Relaxed structures: Fm-3m PbSe(110) on Pnma BeAl2O4(010)

3 cells of PbSe(110) on 2 of BeAl2O4(010), with [1-10] along [001]; the film is strained by +1.7% and +1.6% in the plane and −1.3% along its normal. The learned potential PET-MAD placed the film on the substrate, for up to three pairs of terminations. DFT then relaxed up to 6 Å on each side of the interface, with the rest of the substrate held and the rest of the film rigid, and the same atoms of each slab alone.

The interface (48 Al, 24 Be, 96 O, 33 Pb and 33 Se atoms), relaxed in r2SCAN+rVV10:
234
Lattice="4.4146 0 0 0 18.7545 0 0 0 53.76" pbc="T T F"
O 3.257 8.018 6.949
O 3.257 17.395 6.949
O 0.931 1.437 7.135
O 0.931 10.814 7.135
Al 4.34 9.311 7.183
Al 4.34 18.688 7.183
Be 1.858 0.814 8.315
O 3.102 5.615 8.3
Be 1.858 10.191 8.315
O 3.102 14.992 8.3
O 3.402 0.886 8.441
O 0.894 4.022 8.359
Al 2.436 7.301 8.385
O 1.136 8.678 8.402
O 3.402 10.263 8.441
O 0.894 13.399 8.359
Al 2.436 16.678 8.385
O 1.136 18.056 8.402
Al 0.092 2.456 8.537
Be 0.144 5.353 8.523
Al 0.092 11.833 8.537
Be 0.144 14.73 8.523
O 1.042 6.223 9.533
O 1.042 15.6 9.533
Al 2.172 4.665 9.562
Al 2.172 14.043 9.562
O 1.134 1.477 9.701
O 1.134 10.854 9.701
O 3.304 3.137 9.801
Al 0.002 9.361 9.797
O 3.304 12.514 9.801
Al 0.002 18.738 9.797
O 3.301 7.865 9.878
O 3.301 17.243 9.878
O 3.275 0.636 11.129
Al 2.188 2.153 11.12
O 1.258 3.849 11.073
Be 4.104 3.845 11.086
O 3.343 5.314 11.063
Al 0.031 6.799 11.077
O 0.952 8.513 11.121
Be 2.506 8.518 11.139
O 3.275 10.014 11.129
Al 2.188 11.53 11.12
O 1.258 13.227 11.073
Be 4.104 13.223 11.086
O 3.343 14.691 11.063
Al 0.031 16.176 11.077
O 0.952 17.89 11.121
Be 2.506 17.895 11.139
O 3.34 3.157 12.379
O 3.282 7.845 12.379
O 3.34 12.534 12.379
O 3.282 17.223 12.379
Al 0 0 12.462
O 1.133 1.532 12.545
Al 2.207 4.689 12.462
O 1.075 6.221 12.545
Al 0 9.377 12.462
O 1.133 10.909 12.545
Al 2.207 14.066 12.462
O 1.075 15.598 12.545
O 3.474 0.847 13.827
Be 1.916 0.871 13.827
Al 4.392 2.556 13.827
O 1.067 4.059 13.827
O 3.148 5.536 13.827
Be 0.291 5.56 13.827
Al 2.23 7.244 13.827
O 1.141 8.748 13.827
Be 1.916 10.248 13.827
O 3.474 10.225 13.827
Al 4.392 11.933 13.827
O 1.067 13.437 13.827
Be 0.291 14.937 13.827
O 3.148 14.913 13.827
Al 2.23 16.622 13.827
O 1.141 18.125 13.827
O 1.133 1.532 15.109
O 1.075 6.221 15.109
O 1.133 10.909 15.109
O 1.075 15.598 15.109
Al 0 0 15.192
Al 2.207 4.689 15.192
Al 0 9.377 15.192
Al 2.207 14.066 15.192
O 3.34 3.157 15.276
O 3.282 7.845 15.276
O 3.34 12.534 15.276
O 3.282 17.223 15.276
O 3.274 0.629 16.557
Al 2.185 2.133 16.557
O 1.267 3.841 16.557
Be 4.123 3.818 16.557
O 3.348 5.318 16.557
Al 0.022 6.821 16.557
O 0.941 8.53 16.557
Be 2.499 8.506 16.557
O 3.274 10.007 16.557
Al 2.185 11.51 16.557
O 1.267 13.219 16.557
Be 4.123 13.195 16.557
O 3.348 14.695 16.557
Al 0.022 16.199 16.557
O 0.941 17.907 16.557
Be 2.499 17.884 16.557
O 3.34 3.157 17.839
O 3.282 7.845 17.839
O 3.34 12.534 17.839
O 3.282 17.223 17.839
Al 0 0 17.922
Al 2.207 4.689 17.922
Al 0 9.377 17.922
Al 2.207 14.066 17.922
O 1.133 1.532 18.006
O 1.075 6.221 18.006
O 1.133 10.909 18.006
O 1.075 15.598 18.006
Be 0.288 5.55 19.243
Be 1.892 0.84 19.297
O 3.46 0.838 19.308
Al 4.393 2.537 19.254
O 1.057 4.058 19.251
O 3.149 5.559 19.27
Al 2.232 7.266 19.304
O 1.135 8.752 19.33
Be 1.9 10.221 19.303
O 3.469 10.212 19.319
Al 4.403 11.926 19.262
O 1.081 13.432 19.277
Be 0.304 14.919 19.254
O 3.164 14.928 19.275
Al 2.237 16.634 19.298
O 1.134 18.131 19.32
O 1.075 6.201 20.515
O 1.105 15.588 20.499
O 1.085 1.56 20.572
Al 2.186 4.706 20.592
O 1.101 10.931 20.586
Al 2.225 14.102 20.65
O 3.326 3.217 20.651
O 3.368 12.596 20.674
Al 4.372 0.023 20.811
Al 4.387 9.399 20.832
O 3.245 17.215 20.84
O 3.247 7.835 20.866
Al 2.291 2.218 21.825
Al 2.322 11.617 21.817
Be 2.345 18.076 21.845
O 1.176 3.813 21.933
Be 2.361 8.699 21.903
O 3.09 0.655 22.007
Be 4.048 3.862 22.023
O 3.298 5.391 21.986
Al 0.175 6.771 21.981
O 3.104 10.037 22.024
O 1.26 13.201 22.024
O 3.393 14.735 22.017
Al 0.241 16.147 21.983
O 0.9 8.429 22.098
Be 4.127 13.239 22.068
O 0.883 17.857 22.076
O 3.139 3.212 23.163
Al 2.128 4.707 23.23
O 3.216 12.51 23.203
Al 2.255 14.216 23.392
O 1.13 15.533 23.377
O 0.958 5.973 23.481
Se 3.496 8.29 25.427
Pb 3.776 5.596 25.454
Pb 3.499 11.505 25.502
Pb 3.531 17.749 25.495
Se 3.273 14.358 25.637
Se 3.533 1.718 25.707
Se 1.235 5.132 27.413
Pb 1.321 8.322 27.431
Pb 1.304 1.988 27.527
Se 1.276 11.345 27.516
Se 1.283 17.525 27.453
Pb 1.24 14.526 27.642
Pb 3.548 5.188 29.769
Se 3.454 8.095 29.762
Pb 3.44 11.367 29.778
Se 3.355 14.326 29.788
Pb 3.47 17.706 29.789
Se 3.471 1.819 29.852
Pb 1.235 1.912 31.88
Se 1.235 5.038 31.88
Pb 1.235 8.163 31.88
Se 1.235 11.289 31.88
Pb 1.235 14.415 31.88
Se 1.235 17.541 31.88
Se 3.442 1.912 34.024
Pb 3.442 5.038 34.024
Se 3.442 8.163 34.024
Pb 3.442 11.289 34.024
Se 3.442 14.415 34.024
Pb 3.442 17.541 34.024
Pb 1.235 1.912 36.167
Se 1.235 5.038 36.167
Pb 1.235 8.163 36.167
Se 1.235 11.289 36.167
Pb 1.235 14.415 36.167
Se 1.235 17.541 36.167
Se 3.442 1.912 38.311
Pb 3.442 5.038 38.311
Se 3.442 8.163 38.311
Pb 3.442 11.289 38.311
Se 3.442 14.415 38.311
Pb 3.442 17.541 38.311
Pb 1.235 1.912 40.454
Se 1.235 5.038 40.454
Pb 1.235 8.163 40.454
Se 1.235 11.289 40.454
Pb 1.235 14.415 40.454
Se 1.235 17.541 40.454
Se 3.444 1.8 42.512
Pb 3.443 5.163 42.514
Se 3.444 8.052 42.512
Pb 3.443 11.414 42.514
Se 3.444 14.303 42.512
Pb 3.443 17.666 42.514
Pb 1.231 1.953 44.902
Se 1.236 5.066 44.883
Pb 1.231 8.204 44.902
Se 1.236 11.318 44.883
Pb 1.231 14.456 44.902
Se 1.236 17.569 44.883
Se 3.44 1.828 46.81
Pb 3.444 5.301 46.771
Se 3.44 8.08 46.81
Pb 3.444 11.552 46.771
Se 3.44 14.331 46.81
Pb 3.444 17.804 46.771

The strained slab of Fm-3m PbSe(110) alone (33 Pb and 33 Se atoms), relaxed in r2SCAN+rVV10:
66
Lattice="4.4146 0 0 0 18.7545 0 0 0 34.56" pbc="T T F"
Se 3.437 2.015 6.636
Se 3.437 8.266 6.638
Se 3.437 14.517 6.637
Pb 3.437 4.785 6.687
Pb 3.437 11.036 6.688
Pb 3.437 17.287 6.688
Pb 1.229 1.86 8.558
Se 1.23 5.039 8.575
Pb 1.229 8.112 8.559
Se 1.23 11.29 8.576
Pb 1.229 14.363 8.559
Se 1.23 17.542 8.576
Se 3.437 2.042 10.914
Pb 3.437 4.92 10.933
Se 3.437 8.293 10.914
Pb 3.437 11.172 10.934
Se 3.437 14.545 10.914
Pb 3.437 17.423 10.933
Pb 1.229 1.939 12.994
Se 1.229 5.065 12.994
Pb 1.229 8.19 12.994
Se 1.229 11.316 12.994
Pb 1.229 14.442 12.994
Se 1.229 17.568 12.994
Se 3.437 1.939 15.137
Pb 3.437 5.065 15.137
Se 3.437 8.19 15.137
Pb 3.437 11.316 15.137
Se 3.437 14.442 15.137
Pb 3.437 17.568 15.137
Pb 1.229 1.939 17.281
Se 1.229 5.065 17.281
Pb 1.229 8.19 17.281
Se 1.229 11.316 17.281
Pb 1.229 14.442 17.281
Se 1.229 17.568 17.281
Se 3.437 1.939 19.425
Pb 3.437 5.065 19.425
Se 3.437 8.19 19.425
Pb 3.437 11.316 19.425
Se 3.437 14.442 19.425
Pb 3.437 17.568 19.425
Pb 1.229 1.939 21.568
Se 1.229 5.065 21.568
Pb 1.229 8.19 21.568
Se 1.229 11.316 21.568
Pb 1.229 14.442 21.568
Se 1.229 17.568 21.568
Se 3.438 1.827 23.625
Pb 3.437 5.19 23.628
Se 3.438 8.079 23.625
Pb 3.437 11.441 23.628
Se 3.438 14.33 23.625
Pb 3.437 17.693 23.628
Pb 1.225 1.98 26.015
Se 1.23 5.093 25.997
Pb 1.225 8.232 26.015
Se 1.23 11.345 25.997
Pb 1.225 14.483 26.015
Se 1.23 17.596 25.997
Se 3.435 1.855 27.924
Pb 3.438 5.328 27.885
Se 3.435 8.107 27.924
Pb 3.438 11.579 27.885
Se 3.435 14.358 27.924
Pb 3.438 17.831 27.885
